Relaxed structures: P213 CoSi(111) on P-3m1 Ge2As2Te5(0001)

3 cells of CoSi(111) on 7 of Ge2As2Te5(0001), with [11-2] along [5-4-10]; the film is strained by +1.5% and +1.5% in the plane and −0.8% along its normal. The learned potential PET-MAD placed the film on the substrate, for up to three pairs of terminations. DFT then relaxed up to 6 Å on each side of the interface, with the rest of the substrate held and the rest of the film rigid, and the same atoms of each slab alone.

The interface (28 As, 60 Co, 28 Ge, 60 Si and 70 Te atoms), relaxed in r2SCAN+rVV10:
246
Lattice="-2.0555 10.6807 0 -8.222 -7.1205 0 0 0 57.6" pbc="T T F"
Te -8.221 -2.373 6.582
Te -4.11 -2.373 6.582
Te -6.165 1.187 6.582
Te -2.054 1.187 6.582
Te -8.221 4.747 6.582
Te -4.11 4.747 6.582
Te -2.054 8.308 6.582
As -6.166 -3.559 8.146
As -8.221 0.002 8.146
As -4.11 0.002 8.146
As 0.001 0.002 8.146
As -6.166 3.562 8.146
As -2.055 3.562 8.146
As -4.11 7.122 8.146
Te -8.218 -4.746 9.972
Te -6.162 -1.186 9.972
Te -2.051 -1.185 9.972
Te -8.218 2.375 9.972
Te -4.107 2.375 9.972
Te -6.162 5.935 9.972
Te -2.051 5.935 9.972
Ge -8.222 -2.373 11.67
Ge -4.111 -2.373 11.67
Ge -6.167 1.187 11.67
Ge -2.055 1.187 11.67
Ge -8.222 4.747 11.67
Ge -4.111 4.747 11.67
Ge -2.055 8.307 11.67
Te -6.167 -3.56 13.444
Te -8.222 0 13.444
Te -4.111 0 13.444
Te 0 0 13.444
Te -6.167 3.56 13.444
Te -2.055 3.56 13.444
Te -4.111 7.12 13.444
Ge -8.222 -4.747 15.217
Ge -6.167 -1.187 15.217
Ge -2.055 -1.187 15.217
Ge -8.222 2.374 15.217
Ge -4.111 2.373 15.217
Ge -6.167 5.934 15.217
Ge -2.055 5.934 15.217
Te -8.222 -2.373 16.919
Te -4.111 -2.373 16.919
Te -6.167 1.187 16.919
Te -2.055 1.187 16.919
Te -8.222 4.747 16.919
Te -4.111 4.747 16.919
Te -2.055 8.307 16.919
As -6.167 -3.56 18.785
As -8.222 0 18.785
As -4.111 0 18.785
As 0 0 18.785
As -6.167 3.56 18.785
As -2.055 3.56 18.785
As -4.111 7.12 18.785
Te -8.222 -4.747 20.319
Te -6.167 -1.187 20.319
Te -2.055 -1.187 20.319
Te -8.222 2.374 20.319
Te -4.111 2.373 20.319
Te -6.167 5.934 20.319
Te -2.055 5.934 20.319
Te -8.222 -2.373 23.454
Te -4.111 -2.373 23.454
Te -6.167 1.187 23.454
Te -2.055 1.187 23.454
Te -8.222 4.747 23.454
Te -4.111 4.747 23.454
Te -2.055 8.307 23.454
As -6.167 -3.56 24.988
As -8.222 0 24.988
As -4.111 0 24.988
As 0 0 24.988
As -6.167 3.56 24.988
As -2.055 3.56 24.988
As -4.111 7.12 24.988
Te -8.222 -4.747 26.854
Te -6.167 -1.187 26.854
Te -2.055 -1.187 26.854
Te -8.222 2.374 26.854
Te -4.111 2.373 26.854
Te -6.167 5.934 26.854
Te -2.055 5.934 26.854
Ge -8.222 -2.373 28.555
Ge -4.111 -2.373 28.555
Ge -6.167 1.187 28.555
Ge -2.055 1.187 28.555
Ge -8.222 4.747 28.555
Ge -4.111 4.747 28.555
Ge -2.055 8.307 28.555
Te -6.167 -3.56 30.329
Te -8.222 0 30.329
Te -4.111 0 30.329
Te 0 0 30.329
Te -6.167 3.56 30.329
Te -2.055 3.56 30.329
Te -4.111 7.12 30.329
Ge -8.222 -4.747 32.102
Ge -6.167 -1.187 32.102
Ge -2.055 -1.187 32.102
Ge -8.222 2.374 32.102
Ge -4.111 2.373 32.102
Ge -6.167 5.934 32.102
Ge -2.055 5.934 32.102
Te -8.239 -2.395 33.749
Te -4.094 -2.37 33.738
Te -6.189 1.211 33.752
Te -2.096 1.2 33.79
Te -8.193 4.768 33.8
Te -2.06 8.275 33.794
Te -4.117 4.751 34.059
As -6.215 -3.722 35.557
As -3.939 0.047 35.553
As -8.321 0.127 35.56
As -0.005 0.01 35.652
As -6.11 3.478 35.692
As -2.001 3.669 35.709
As -4.209 7.123 35.681
Te -8.033 -4.833 37.172
Te -2.076 -0.969 37.171
Te -8.405 2.26 37.167
Te -4.118 2.173 37.317
Te -1.879 6.046 37.316
Te -6.34 6.054 37.317
Te -6.18 -1.174 38.017
Co -5.035 -3.224 39.342
Co -8.516 -1.141 39.346
Co -4.974 0.839 39.341
Co -7.061 -5.085 39.432
Co -2.347 0.011 39.429
Co -9.117 1.547 39.428
Co -3.051 2.652 39.475
Co -6.481 4.888 39.474
Co -2.83 6.734 39.476
Si -7.42 -3.003 40.04
Si -3.972 -1.339 40.038
Si -7.136 0.815 40.038
Si -1.019 1.906 40.033
Si -5.374 2.981 40.044
Si -8.144 3.499 40.032
Si -1.952 4.56 40.045
Si -5.033 6.735 40.045
Si -3.201 8.87 40.032
Co -6.175 -1.176 40.775
Co -0.01 0.01 40.798
Co -4.121 4.758 40.768
Si -5.516 -4.688 41.049
Si -9.549 0.009 41.047
Si -3.465 1.153 41.046
Co -7.805 -4.663 41.837
Co -4.265 -2.79 41.828
Co -8.532 -2.024 41.83
Co -2.344 -0.841 41.836
Co -5.735 1.287 41.828
Co -8.384 1.978 41.836
Co -2.243 3.136 41.854
Co -6.468 3.943 41.853
Co -3.655 7.198 41.854
Si -6.475 -2.728 42.566
Si -4.682 -0.656 42.567
Si -7.373 -0.142 42.566
Si -1.232 1.052 42.579
Si -4.427 3.189 42.571
Si -8.776 4.109 42.579
Si -2.61 5.279 42.572
Si -5.328 5.807 42.571
Si -2.358 9.116 42.579
Co -5.489 -4.723 43.303
Co -3.449 1.194 43.302
Co -1.371 7.125 43.302
Si -2.75 -2.364 43.509
Si -6.861 2.388 43.509
Si -0.699 3.572 43.509
Co -7.855 -5.564 44.328
Co -5.033 -2.27 44.326
Co -7.698 -1.617 44.326
Co -1.537 -0.433 44.329
Co -5.799 0.365 44.325
Co -9.139 2.473 44.328
Co -2.977 3.66 44.333
Co -5.646 4.317 44.332
Co -3.741 6.301 44.332
Si -6.699 -3.684 45.083
Si -3.741 -0.37 45.084
Si -8.091 0.532 45.084
Si -1.925 1.718 45.084
Si -4.644 2.249 45.083
Si -7.852 4.377 45.084
Si -1.686 5.564 45.084
Si -6.036 6.465 45.084
Si -2.588 8.183 45.083
Co -2.751 -2.361 45.785
Co -6.862 2.386 45.785
Co -0.696 3.572 45.785
Si -6.177 -1.174 46.015
Si -0.011 0.013 46.015
Si -4.122 4.76 46.015
Co -7.016 -5.168 46.814
Co -5.106 -3.198 46.814
Co -8.464 -1.09 46.814
Co -2.297 0.097 46.814
Co -4.96 0.766 46.814
Co -9.217 1.549 46.814
Co -3.05 2.736 46.814
Co -6.408 4.844 46.814
Co -2.905 6.699 46.814
Si -7.406 -3.027 47.572
Si -3.961 -1.31 47.573
Si -7.168 0.815 47.574
Si -1.002 2.002 47.574
Si -5.351 2.907 47.572
Si -8.072 3.437 47.573
Si -1.905 4.623 47.573
Si -5.113 6.748 47.574
Si -3.295 8.84 47.572
Co -6.178 -1.176 48.288
Co -0.011 0.011 48.288
Co -4.122 4.758 48.288
Si -5.492 -4.735 48.47
Si -3.437 1.199 48.47
Si -1.381 7.133 48.47
Co -7.853 -4.667 49.338
Co -4.256 -2.726 49.336
Co -8.486 -2.065 49.334
Co -2.319 -0.879 49.334
Co -5.797 1.267 49.338
Co -8.367 2.021 49.336
Co -2.2 3.208 49.336
Co -6.43 3.869 49.334
Co -3.742 7.2 49.338
Si -6.462 -2.808 50.094
Si -4.628 -0.605 50.099
Si -7.449 -0.116 50.096
Si -1.283 1.071 50.096
Si -4.406 3.126 50.094
Si -8.739 4.142 50.099
Si -2.572 5.328 50.099
Si -5.394 5.818 50.096
Si -2.351 9.06 50.094
Co -5.492 -4.737 50.585
Co -3.437 1.197 50.585
Co -1.381 7.13 50.585
Si -2.757 -2.353 51.064
Si -6.868 2.394 51.064
Si -0.702 3.581 51.064

The strained slab of P213 CoSi(111) alone (60 Co and 60 Si atoms), relaxed in r2SCAN+rVV10:
120
Lattice="-2.0555 10.6807 0 -8.222 -7.1205 0 0 0 25.6" pbc="T T F"
Co -6.931 -5.104 7.01
Co -5.098 -3.301 7.01
Co -8.566 -1.043 7.011
Co -2.399 0.143 7.011
Co -4.876 0.83 7.01
Co -9.209 1.446 7.01
Co -3.043 2.633 7.01
Co -6.51 4.89 7.011
Co -2.82 6.764 7.01
Si -7.41 -2.959 7.418
Si -4.018 -1.343 7.417
Si -7.113 0.786 7.418
Si -0.946 1.973 7.418
Si -5.354 2.975 7.418
Si -8.129 3.404 7.417
Si -1.962 4.591 7.417
Si -5.057 6.72 7.418
Si -3.299 8.908 7.418
Co -6.18 -1.172 8.249
Co -0.014 0.015 8.249
Co -4.125 4.762 8.249
Si -5.495 -4.731 8.615
Si -3.439 1.203 8.615
Si -1.384 7.137 8.615
Co -7.832 -4.668 9.333
Co -4.273 -2.739 9.332
Co -8.491 -2.038 9.332
Co -2.325 -0.851 9.332
Co -5.776 1.265 9.333
Co -8.384 2.008 9.332
Co -2.218 3.194 9.332
Co -6.436 3.896 9.332
Co -3.721 7.199 9.333
Si -6.469 -2.74 10.059
Si -4.677 -0.636 10.059
Si -7.394 -0.137 10.059
Si -1.227 1.05 10.059
Si -4.413 3.194 10.059
Si -8.788 4.111 10.059
Si -2.621 5.298 10.059
Si -5.338 5.797 10.059
Si -2.358 9.128 10.059
Co -5.495 -4.731 10.826
Co -3.439 1.202 10.826
Co -1.384 7.136 10.826
Si -2.755 -2.358 11.007
Si -6.866 2.389 11.007
Si -0.7 3.576 11.007
Co -7.857 -5.565 11.829
Co -5.036 -2.268 11.829
Co -7.704 -1.613 11.829
Co -1.537 -0.426 11.829
Co -5.801 0.369 11.829
Co -9.147 2.479 11.829
Co -2.98 3.666 11.829
Co -5.648 4.321 11.829
Co -3.746 6.303 11.829
Si -6.702 -3.681 12.586
Si -3.744 -0.366 12.587
Si -8.094 0.535 12.587
Si -1.928 1.722 12.587
Si -4.647 2.253 12.586
Si -7.856 4.381 12.587
Si -1.689 5.568 12.587
Si -6.039 6.469 12.587
Si -2.591 8.187 12.586
Co -2.754 -2.357 13.288
Co -6.865 2.389 13.288
Co -0.699 3.576 13.288
Si -6.18 -1.17 13.517
Si -0.014 0.017 13.517
Si -4.125 4.764 13.517
Co -7.019 -5.164 14.317
Co -5.109 -3.194 14.317
Co -8.467 -1.086 14.317
Co -2.3 0.1 14.317
Co -4.963 0.769 14.317
Co -9.22 1.553 14.317
Co -3.054 2.739 14.317
Co -6.412 4.847 14.317
Co -2.908 6.703 14.317
Si -7.409 -3.023 15.075
Si -3.964 -1.306 15.076
Si -7.172 0.818 15.076
Si -1.005 2.005 15.076
Si -5.354 2.91 15.075
Si -8.075 3.441 15.076
Si -1.908 4.627 15.076
Si -5.116 6.752 15.076
Si -3.298 8.844 15.075
Co -6.181 -1.172 15.791
Co -0.014 0.014 15.791
Co -4.125 4.761 15.791
Si -5.495 -4.731 15.973
Si -3.44 1.203 15.973
Si -1.384 7.137 15.973
Co -7.856 -4.663 16.84
Co -4.259 -2.722 16.839
Co -8.489 -2.061 16.837
Co -2.322 -0.875 16.837
Co -5.8 1.27 16.84
Co -8.37 2.025 16.839
Co -2.203 3.212 16.839
Co -6.433 3.872 16.837
Co -3.745 7.204 16.84
Si -6.465 -2.804 17.597
Si -4.631 -0.601 17.602
Si -7.452 -0.112 17.599
Si -1.286 1.075 17.599
Si -4.41 3.13 17.597
Si -8.742 4.146 17.602
Si -2.575 5.332 17.602
Si -5.397 5.822 17.599
Si -2.354 9.063 17.597
Co -5.495 -4.733 18.088
Co -3.44 1.2 18.088
Co -1.384 7.134 18.088
Si -2.76 -2.349 18.567
Si -6.871 2.398 18.567
Si -0.705 3.584 18.567

The interface (28 As, 60 Co, 28 Ge, 60 Si and 70 Te atoms), relaxed in r2SCAN+rVV10:
246
Lattice="-2.0555 10.6807 0 -8.222 -7.1205 0 0 0 57.6" pbc="T T F"
Te -8.221 -2.373 6.58
Te -4.11 -2.373 6.58
Te -6.165 1.187 6.58
Te -2.054 1.187 6.58
Te -8.221 4.747 6.58
Te -4.11 4.747 6.58
Te -2.054 8.308 6.58
As -6.166 -3.559 8.145
As -8.221 0.002 8.145
As -4.11 0.002 8.145
As 0.001 0.002 8.145
As -6.166 3.562 8.145
As -2.055 3.562 8.145
As -4.11 7.122 8.145
Te -8.218 -4.746 9.971
Te -6.162 -1.186 9.971
Te -2.051 -1.185 9.971
Te -8.218 2.375 9.971
Te -4.107 2.375 9.971
Te -6.162 5.935 9.971
Te -2.051 5.935 9.971
Ge -8.222 -2.373 11.669
Ge -4.111 -2.373 11.669
Ge -6.167 1.187 11.669
Ge -2.055 1.187 11.669
Ge -8.222 4.747 11.669
Ge -4.111 4.747 11.669
Ge -2.055 8.307 11.669
Te -6.167 -3.56 13.442
Te -8.222 0 13.442
Te -4.111 0 13.442
Te 0 0 13.442
Te -6.167 3.56 13.442
Te -2.055 3.56 13.442
Te -4.111 7.12 13.442
Ge -8.222 -4.747 15.216
Ge -6.167 -1.187 15.216
Ge -2.055 -1.187 15.216
Ge -8.222 2.374 15.216
Ge -4.111 2.373 15.216
Ge -6.167 5.934 15.216
Ge -2.055 5.934 15.216
Te -8.222 -2.373 16.917
Te -4.111 -2.373 16.917
Te -6.167 1.187 16.917
Te -2.055 1.187 16.917
Te -8.222 4.747 16.917
Te -4.111 4.747 16.917
Te -2.055 8.307 16.917
As -6.167 -3.56 18.783
As -8.222 0 18.783
As -4.111 0 18.783
As 0 0 18.783
As -6.167 3.56 18.783
As -2.055 3.56 18.783
As -4.111 7.12 18.783
Te -8.222 -4.747 20.317
Te -6.167 -1.187 20.317
Te -2.055 -1.187 20.317
Te -8.222 2.374 20.317
Te -4.111 2.373 20.317
Te -6.167 5.934 20.317
Te -2.055 5.934 20.317
Te -8.222 -2.373 23.453
Te -4.111 -2.373 23.453
Te -6.167 1.187 23.453
Te -2.055 1.187 23.453
Te -8.222 4.747 23.453
Te -4.111 4.747 23.453
Te -2.055 8.307 23.453
As -6.167 -3.56 24.987
As -8.222 0 24.987
As -4.111 0 24.987
As 0 0 24.987
As -6.167 3.56 24.987
As -2.055 3.56 24.987
As -4.111 7.12 24.987
Te -8.222 -4.747 26.853
Te -6.167 -1.187 26.853
Te -2.055 -1.187 26.853
Te -8.222 2.374 26.853
Te -4.111 2.373 26.853
Te -6.167 5.934 26.853
Te -2.055 5.934 26.853
Ge -8.222 -2.373 28.554
Ge -4.111 -2.373 28.554
Ge -6.167 1.187 28.554
Ge -2.055 1.187 28.554
Ge -8.222 4.747 28.554
Ge -4.111 4.747 28.554
Ge -2.055 8.307 28.554
Te -6.167 -3.56 30.328
Te -8.222 0 30.328
Te -4.111 0 30.328
Te 0 0 30.328
Te -6.167 3.56 30.328
Te -2.055 3.56 30.328
Te -4.111 7.12 30.328
Ge -8.222 -4.747 32.101
Ge -6.167 -1.187 32.101
Ge -2.055 -1.187 32.101
Ge -8.222 2.374 32.101
Ge -4.111 2.373 32.101
Ge -6.167 5.934 32.101
Ge -2.055 5.934 32.101
Te -8.217 -2.385 33.721
Te -2.106 1.339 33.697
Te -1.977 8.236 33.727
Te -6.128 1.176 33.779
Te -8.289 4.713 33.808
Te -4.133 4.765 33.779
Te -4.088 -2.403 33.933
As -3.53 -0.102 35.338
As -3.922 7.47 35.38
As -6.541 -4.11 35.944
As -1.2 -0.851 35.876
As -2.344 4.075 35.942
As -7.618 -0.078 35.962
As -6.201 3.541 36.012
Te -6.036 -1.617 37.483
Te -0.467 2.405 37.464
Te -1.781 6.238 37.476
Te -7.792 2.092 37.633
Te -4.143 2.882 37.633
Te -6.661 5.641 37.641
Te -2.183 -1.214 38.279
Si -7.533 -6.192 39.216
Si -5.365 0.131 39.233
Si -3.659 5.955 39.222
Co -8.64 -3.968 39.942
Co -6.634 1.944 39.852
Co -4.603 3.963 39.857
Co -7.379 4.707 39.856
Co -6.689 -1.94 39.955
Co -1.194 5.85 39.951
Co -3.238 -0.056 40.101
Co -4.55 7.899 40.085
Co -2.625 9.887 40.074
Si -6.39 -4.11 40.587
Si -7.702 0.083 40.591
Si -2.447 3.967 40.587
Si -4.552 -2.017 40.677
Si -1.554 1.343 40.66
Si -4.291 1.859 40.696
Si -8.631 2.722 40.683
Si -5.692 6.029 40.691
Si -2.204 7.742 40.659
Co -7.574 -5.96 41.468
Co -5.506 -0.017 41.479
Si -6.205 3.539 41.522
Co -3.458 5.917 41.472
Si -8.252 -2.394 41.58
Si -2.092 -1.208 41.722
Co -5.978 -2.479 42.434
Co -9.316 -0.374 42.433
Co -7.42 1.599 42.395
Co -1.241 2.802 42.429
Co -3.901 3.459 42.398
Co -7.272 5.57 42.397
Co -3.162 0.825 42.473
Co -5.363 7.531 42.464
Co -1.852 9.389 42.463
Si -7.26 -4.373 43.181
Si -4.309 -1.073 43.204
Si -7.036 -0.54 43.184
Si -0.861 0.653 43.2
Si -5.217 1.564 43.19
Si -8.407 3.681 43.184
Si -2.24 4.859 43.182
Si -4.973 5.383 43.187
Si -3.146 7.484 43.201
Co -6.198 3.544 43.838
Co -8.252 -2.39 43.873
Co -2.087 -1.205 43.933
Si -4.841 -3.588 44.107
Si -8.924 1.162 44.106
Si -2.77 2.373 44.107
Co -5.904 -1.56 44.939
Co -3.983 0.412 44.939
Co -6.651 1.093 44.939
Co -0.484 2.28 44.939
Co -10.015 3.187 44.939
Co -3.849 4.374 44.939
Co -8.094 5.159 44.939
Co -1.927 6.346 44.939
Co -4.595 7.027 44.939
Si -7.047 -3.441 45.694
Si -3.598 -1.725 45.694
Si -7.947 -0.821 45.693
Si -1.781 0.366 45.693
Si -4.992 2.493 45.694
Si -7.709 3.022 45.694
Si -1.542 4.209 45.694
Si -5.892 5.113 45.693
Si -2.936 8.426 45.694
Co -4.828 -3.579 46.376
Co -8.939 1.168 46.376
Co -2.773 2.355 46.376
Si -7.567 -5.951 46.627
Si -5.512 -0.018 46.627
Si -3.456 5.916 46.627
Co -8.635 -3.929 47.413
Co -6.732 -1.954 47.412
Co -3.225 -0.105 47.412
Co -6.58 2.005 47.413
Co -4.676 3.98 47.412
Co -7.336 4.642 47.412
Co -1.17 5.829 47.412
Co -4.524 7.939 47.413
Co -2.621 9.913 47.412
Si -6.329 -4.092 48.204
Si -4.523 -2.02 48.203
Si -7.744 0.128 48.205
Si -1.577 1.314 48.205
Si -4.273 1.842 48.204
Si -8.634 2.727 48.203
Si -2.467 3.913 48.203
Si -5.688 6.061 48.205
Si -2.218 7.776 48.204
Co -7.569 -5.953 48.879
Co -5.513 -0.019 48.879
Co -3.457 5.914 48.879
Si -8.253 -2.39 49.083
Si -2.087 -1.203 49.083
Si -6.198 3.544 49.083
Co -5.938 -2.44 49.902
Co -9.37 -0.36 49.903
Co -3.203 0.826 49.903
Co -7.399 1.566 49.902
Co -1.233 2.752 49.902
Co -3.883 3.493 49.902
Co -7.314 5.573 49.903
Co -5.344 7.499 49.902
Co -1.827 9.427 49.902
Si -7.236 -4.293 50.684
Si -4.246 -1.134 50.687
Si -7.115 -0.557 50.682
Si -0.948 0.63 50.682
Si -5.181 1.641 50.684
Si -8.357 3.613 50.687
Si -2.191 4.8 50.687
Si -5.059 5.377 50.682
Si -3.125 7.574 50.684
Co -8.253 -2.391 51.2
Co -2.087 -1.204 51.2
Co -6.198 3.543 51.2

The strained slab of P213 CoSi(111) alone (60 Co and 60 Si atoms), relaxed in r2SCAN+rVV10:
120
Lattice="-2.0555 10.6807 0 -8.222 -7.1205 0 0 0 25.6" pbc="T T F"
Si -7.543 -5.934 6.768
Si -5.487 0 6.768
Si -3.432 5.934 6.768
Co -8.578 -3.898 7.626
Co -6.734 -1.919 7.631
Co -3.203 -0.128 7.628
Co -6.522 2.036 7.626
Co -4.679 4.015 7.631
Co -7.314 4.619 7.628
Co -1.147 5.805 7.628
Co -4.467 7.97 7.626
Co -2.623 9.949 7.631
Si -6.299 -4.108 8.127
Si -4.523 -1.994 8.127
Si -7.69 0.156 8.127
Si -1.524 1.343 8.127
Si -4.244 1.826 8.127
Si -8.634 2.753 8.127
Si -2.467 3.939 8.127
Si -5.635 6.09 8.127
Si -2.188 7.76 8.127
Co -7.539 -5.938 9.047
Co -5.483 -0.004 9.047
Co -3.428 5.929 9.047
Si -8.226 -2.378 9.246
Si -2.059 -1.191 9.246
Si -6.17 3.555 9.246
Co -5.915 -2.449 10.01
Co -9.319 -0.341 10.005
Co -3.153 0.846 10.005
Co -7.385 1.59 10.005
Co -10.025 2.298 10.01
Co -1.219 2.776 10.005
Co -3.859 3.485 10.01
Co -7.264 5.593 10.005
Co -5.33 7.523 10.005
Si -7.233 -4.357 10.764
Si -4.268 -1.059 10.763
Si -7.006 -0.53 10.764
Si -0.84 0.657 10.764
Si -5.178 1.577 10.764
Si -8.379 3.688 10.763
Si -2.212 4.875 10.763
Si -4.951 5.404 10.764
Si -3.122 7.511 10.764
Co -8.224 -2.377 11.477
Co -2.057 -1.19 11.477
Co -6.168 3.557 11.477
Si -4.798 -3.566 11.682
Si -8.909 1.181 11.682
Si -2.743 2.368 11.682
Co -5.876 -1.547 12.517
Co -3.955 0.426 12.517
Co -6.622 1.106 12.517
Co -0.456 2.293 12.517
Co -9.987 3.2 12.517
Co -3.82 4.387 12.517
Co -8.066 5.173 12.517
Co -1.899 6.359 12.517
Co -4.566 7.04 12.517
Si -7.019 -3.428 13.273
Si -3.569 -1.712 13.272
Si -7.919 -0.808 13.271
Si -1.752 0.379 13.271
Si -4.963 2.506 13.273
Si -7.68 3.035 13.272
Si -1.514 4.222 13.272
Si -5.863 5.126 13.271
Si -2.908 8.44 13.273
Co -4.8 -3.566 13.954
Co -8.911 1.181 13.954
Co -2.744 2.368 13.954
Si -7.539 -5.938 14.205
Si -5.483 -0.004 14.205
Si -3.428 5.929 14.205
Co -8.607 -3.915 14.991
Co -6.703 -1.941 14.99
Co -3.197 -0.092 14.99
Co -6.551 2.018 14.991
Co -4.648 3.993 14.99
Co -7.308 4.655 14.99
Co -1.141 5.842 14.99
Co -4.496 7.952 14.991
Co -2.592 9.927 14.99
Si -6.3 -4.079 15.782
Si -4.495 -2.007 15.781
Si -7.715 0.141 15.783
Si -1.549 1.328 15.783
Si -4.245 1.855 15.782
Si -8.605 2.74 15.781
Si -2.439 3.927 15.781
Si -5.66 6.075 15.783
Si -2.189 7.789 15.782
Co -7.54 -5.94 16.457
Co -5.484 -0.006 16.457
Co -3.429 5.928 16.457
Si -8.225 -2.377 16.661
Si -2.058 -1.19 16.661
Si -6.169 3.557 16.661
Co -5.91 -2.427 17.481
Co -9.341 -0.347 17.481
Co -3.174 0.84 17.481
Co -7.371 1.579 17.48
Co -10.021 2.32 17.481
Co -1.204 2.765 17.48
Co -3.854 3.506 17.481
Co -7.285 5.587 17.481
Co -5.315 7.513 17.48
Si -7.208 -4.28 18.262
Si -4.218 -1.121 18.265
Si -7.086 -0.543 18.26
Si -0.92 0.643 18.26
Si -5.152 1.654 18.262
Si -8.329 3.626 18.265
Si -2.162 4.813 18.265
Si -5.031 5.391 18.26
Si -3.097 7.588 18.262
Co -8.225 -2.378 18.779
Co -2.058 -1.191 18.779
Co -6.169 3.556 18.779
